Relaxed structures: P-31m Ta2N(10-10) on P3221 SiO2(10-10)

1 cell of Ta2N(10-10) on 1 of SiO2(10-10), with [0001] along [1-210]; the film is strained by +2.0% and −1.0% in the plane and −0.1% along its normal. The learned potential PET-MAD placed the film on the substrate, for up to three pairs of terminations. DFT then relaxed up to 6 Å on each side of the interface, with the rest of the substrate held and the rest of the film rigid, and the same atoms of each slab alone.

The interface (9 N, 30 O, 15 Si and 18 Ta atoms), relaxed in r2SCAN+rVV10:
72
Lattice="4.874 0 0 0 5.3827 0 0 0 48" pbc="T T F"
O 4.473 4.505 6.569
Si 4.843 3.753 7.821
O 4.135 2.419 8.363
O 1.075 4.196 8.916
O 2.128 1.178 9.507
Si 3.595 1.794 9.752
Si 1.16 5.38 10.028
O 4.555 0.599 10.259
O 3.562 2.972 10.855
O 1.696 4.76 11.412
Si 2.619 3.579 12.015
O 1.676 2.396 12.579
O 3.544 4.193 13.18
O 4.529 1.19 13.748
Si 1.132 1.794 13.974
Si 3.569 0 14.274
O 2.092 0.604 14.5
O 1.107 2.984 15.068
O 4.112 4.779 15.666
Si 0.173 3.588 16.235
O 4.112 2.398 16.803
O 1.107 4.193 17.401
O 2.092 1.19 17.969
Si 3.569 1.794 18.195
Si 1.132 0 18.495
O 4.529 0.604 18.721
O 3.544 2.984 19.289
O 1.675 4.779 19.887
Si 2.61 3.588 20.456
O 1.675 2.398 21.024
O 3.544 4.193 21.622
O 4.529 1.19 22.19
Si 1.132 1.794 22.416
Si 3.567 -0.001 22.713
O 2.089 0.601 22.937
O 1.116 2.978 23.526
O 4.105 4.75 24.092
Si 0.125 3.543 24.672
O 4.063 2.294 25.142
O 0.894 4.067 25.97
O 2.617 0.513 26.37
Si 3.772 1.586 26.553
Si 1.43 5.055 27.163
O 0.253 0.945 27.287
O 3.416 2.671 27.733
Ta 4.574 1.903 29.329
Ta 2.491 3.793 29.288
N 3.528 0.14 29.379
N 1.122 2.813 30.648
Ta 2.301 1.011 30.818
Ta 4.827 4.642 30.753
N 3.572 0.122 32.301
Ta 4.801 1.944 32.276
Ta 2.325 3.689 32.28
Ta 2.349 1.008 33.832
N 3.567 2.818 33.819
Ta 4.791 4.619 33.819
N 1.132 0.122 35.332
Ta 4.809 1.922 35.334
Ta 2.321 3.707 35.334
N 3.567 2.816 36.848
Ta 2.343 1.008 36.854
Ta 4.792 4.619 36.856
N 3.567 0.123 38.391
Ta 4.799 1.936 38.369
Ta 2.332 3.693 38.367
Ta 2.318 1.043 39.905
Ta 4.813 4.579 39.908
N 1.131 2.811 39.976
Ta 4.578 1.86 41.276
Ta 2.556 3.764 41.272
N 3.564 0.123 41.421

The strained slab of P-31m Ta2N(10-10) alone (9 N and 18 Ta atoms), relaxed in r2SCAN+rVV10:
27
Lattice="4.874 0 0 0 5.3827 0 0 0 25.6" pbc="T T F"
N 3.569 0.084 6.774
Ta 4.617 1.8 6.88
Ta 2.52 3.75 6.88
Ta 2.312 0.992 8.207
N 1.131 2.775 8.164
Ta 4.825 4.558 8.207
Ta 4.797 1.894 9.743
Ta 2.341 3.656 9.743
N 3.569 0.084 9.762
Ta 2.341 0.969 11.278
N 3.569 2.775 11.292
Ta 4.796 4.581 11.279
N 1.135 0.082 12.799
Ta 4.811 1.882 12.801
Ta 2.324 3.667 12.801
Ta 2.346 0.968 14.321
N 3.57 2.776 14.314
Ta 4.795 4.578 14.323
Ta 4.802 1.895 15.836
Ta 2.335 3.653 15.834
N 3.57 0.082 15.858
Ta 2.321 1.003 17.372
N 1.133 2.771 17.443
Ta 4.816 4.539 17.375
Ta 4.581 1.82 18.743
Ta 2.559 3.724 18.738
N 3.567 0.083 18.888

The interface (9 N, 30 O, 15 Si and 18 Ta atoms), relaxed in r2SCAN+rVV10:
72
Lattice="4.874 0 0 0 5.3827 0 0 0 48" pbc="T T F"
O 0.984 3.945 7.264
O 2.753 0.761 7.503
Si 1.468 5.165 8.054
Si 3.839 1.584 8.271
O 0.406 1.032 8.36
O 3.558 2.802 9.216
O 1.97 4.863 9.618
Si 2.636 3.586 10.313
O 1.626 2.469 10.888
O 3.572 4.16 11.5
O 4.532 1.18 12.023
Si 1.129 1.802 12.268
Si 3.569 0 12.569
O 2.092 0.604 12.794
O 1.107 2.984 13.363
O 4.112 4.779 13.961
Si 0.173 3.588 14.529
O 4.112 2.398 15.097
O 1.107 4.193 15.695
O 2.092 1.19 16.264
Si 3.569 1.794 16.489
Si 1.132 0 16.79
O 4.529 0.604 17.015
O 3.544 2.984 17.584
O 1.675 4.779 18.182
Si 2.61 3.588 18.75
O 1.675 2.398 19.318
O 3.544 4.193 19.916
O 4.529 1.19 20.484
Si 1.132 1.794 20.71
Si 3.569 0 21.011
O 2.092 0.604 21.236
O 1.107 2.984 21.805
O 4.099 4.761 22.402
Si 0.097 3.516 22.947
O 4.017 2.275 23.361
O 0.9 4.02 24.255
O 2.042 0.983 24.523
Si 3.449 1.729 24.769
Si 1.031 5.317 25.207
O 4.474 0.652 25.42
O 3.208 3.035 25.701
O 1.639 4.815 26.661
Si 2.407 3.293 27.116
O 1.101 2.285 27.353
Ta 2.173 0.673 28.533
N 3.204 4.16 28.499
Ta 4.361 2.403 28.756
N 0.905 1.501 30.036
Ta 4.504 5.092 30.065
Ta 2.034 3.352 30.178
Ta 2.051 0.632 31.602
Ta 4.532 2.389 31.623
N 3.287 4.212 31.635
N 3.291 1.502 33.147
Ta 4.526 5.087 33.14
Ta 2.073 3.313 33.167
Ta 2.048 0.616 34.668
Ta 4.535 2.401 34.668
N 0.859 4.201 34.666
N 3.294 1.507 36.182
Ta 2.07 3.315 36.188
Ta 4.519 5.087 36.19
Ta 2.059 0.629 37.701
Ta 4.526 2.387 37.703
N 3.294 4.2 37.725
Ta 2.045 3.28 39.239
Ta 4.54 5.127 39.242
N 0.857 1.512 39.31
Ta 2.283 0.559 40.606
Ta 4.305 2.463 40.61
N 3.291 4.2 40.755
